Relaxed surfaces of PtB (R-3m)

Miller indices refer to the conventional cell with roughly a = 3.1 Å, c = 16.9 Å. A slab's termination, or an adsorbate's site, needn't be the most stable one. Unless it was free, the lattice is the bulk crystal's, which may come from another functional.

A (01-12) slab (12 B and 12 Pt atoms), relaxed in PBEsol:
24
Lattice="3.0525 0 0 0 5.9271 0 0 0 27.9663" pbc="T T F"
B 0 4.58 7.34
Pt 1.526 3.181 7.578
Pt 0 0.741 7.666
B 1.526 5.312 8.066
B 1.526 3.648 9.648
Pt 0 2.275 10.144
Pt 1.526 5.7 10.212
B 0 4.33 10.713
B 0 2.839 12.177
Pt 1.526 1.451 12.669
Pt 0 4.892 12.758
B 1.526 3.504 13.266
B 1.526 2.061 14.7
Pt 0 0.674 15.208
Pt 1.526 4.115 15.297
B 0 2.727 15.789
B 0 1.235 17.253
Pt 0 3.291 17.822
Pt 1.526 5.793 17.754
B 1.526 1.918 18.318
B 1.526 0.254 19.9
Pt 0 4.825 20.3
Pt 1.526 2.384 20.388
B 0 0.986 20.626

A (0001) slab (6 B and 6 Pt atoms), relaxed in PBEsol:
12
Lattice="3.0525 0 0 -1.5263 2.6435 0 0 0 28.8529" pbc="T T F"
Pt 0 0 7.174
B 1.526 0.881 8.304
B 0 0 9.297
Pt 1.526 0.881 10.437
Pt 0 1.762 12.773
B 0 0 13.946
B 0 1.762 14.907
Pt 0 0 16.08
Pt 1.526 0.881 18.416
B 0 1.762 19.555
B 1.526 0.881 20.549
Pt 0 1.762 21.679

A (10-17) slab (14 B and 14 Pt atoms), relaxed in PBEsol:
28
Lattice="3.0525 0 0 -1.5263 8.3709 0 0 0 26.619" pbc="T T F"
Pt 0 2.056 7.344
B 0 5.623 8.415
Pt 1.526 6.941 8.642
B 1.526 2.057 8.687
B 0 0.638 8.804
Pt 1.526 4.176 8.994
Pt 1.526 0.644 10.259
B 0 4.093 10.549
B 1.526 2.727 10.612
Pt 0 6.196 10.961
Pt 0 2.626 12.084
B 1.526 6.128 12.392
B 0 4.708 12.457
Pt 1.526 8.228 12.719
Pt 1.526 4.618 13.9
B 1.526 6.718 14.227
B 0 8.138 14.162
Pt 1.526 1.849 14.535
Pt 0 6.65 15.658
B 0 1.748 16.007
B 1.526 0.382 16.07
Pt 0 3.831 16.36
Pt 0 0.299 17.625
B 1.526 3.837 17.815
B 0 2.418 17.932
Pt 1.526 5.905 17.977
B 0 7.222 18.204
Pt 1.526 2.419 19.275

A (10-11) slab (12 B and 12 Pt atoms), relaxed in PBEsol:
24
Lattice="3.0525 0 0 -1.5263 5.7272 0 0 0 28.6611" pbc="T T F"
Pt 0 1.454 7.377
B 1.526 5.072 7.505
B 1.526 0.328 8.124
Pt 0 3.96 8.326
Pt 1.526 1.777 9.78
B 0 5.366 10.026
B 0 0.721 10.795
Pt 1.526 4.344 11.065
Pt 0 2.168 12.336
B 0 0.045 12.656
B 1.526 1.147 13.393
Pt 0 4.762 13.713
Pt 1.526 2.592 14.948
B 1.526 0.48 15.269
B 0 1.582 16.005
Pt 1.526 5.186 16.325
Pt 0 3.01 17.596
B 0 0.906 17.866
B 1.526 1.988 18.635
Pt 0 5.577 18.881
Pt 1.526 3.394 20.335
B 1.526 1.299 20.537
B 0 2.282 21.156
Pt 0 0.172 21.284
